Relaxed crystal structures

Ac3Au3Sb4 (I-43d), relaxed in r2SCAN+rVV10:
{"group": "I-43d", "cell": {"a": 10.394}, "sites": [["Ac", "12a", 0.375, 0, 0.25], ["Au", "12b", 0.875, 0, 0.25], ["Sb", "16c", 0.0829, 0.0829, 0.0829]]}

Ac3Au3As4 (I-43d), relaxed in r2SCAN+rVV10:
{"group": "I-43d", "cell": {"a": 10.034}, "sites": [["Ac", "12a", 0.375, 0, 0.25], ["Au", "12b", 0.875, 0, 0.25], ["As", "16c", 0.0812, 0.0812, 0.0812]]}
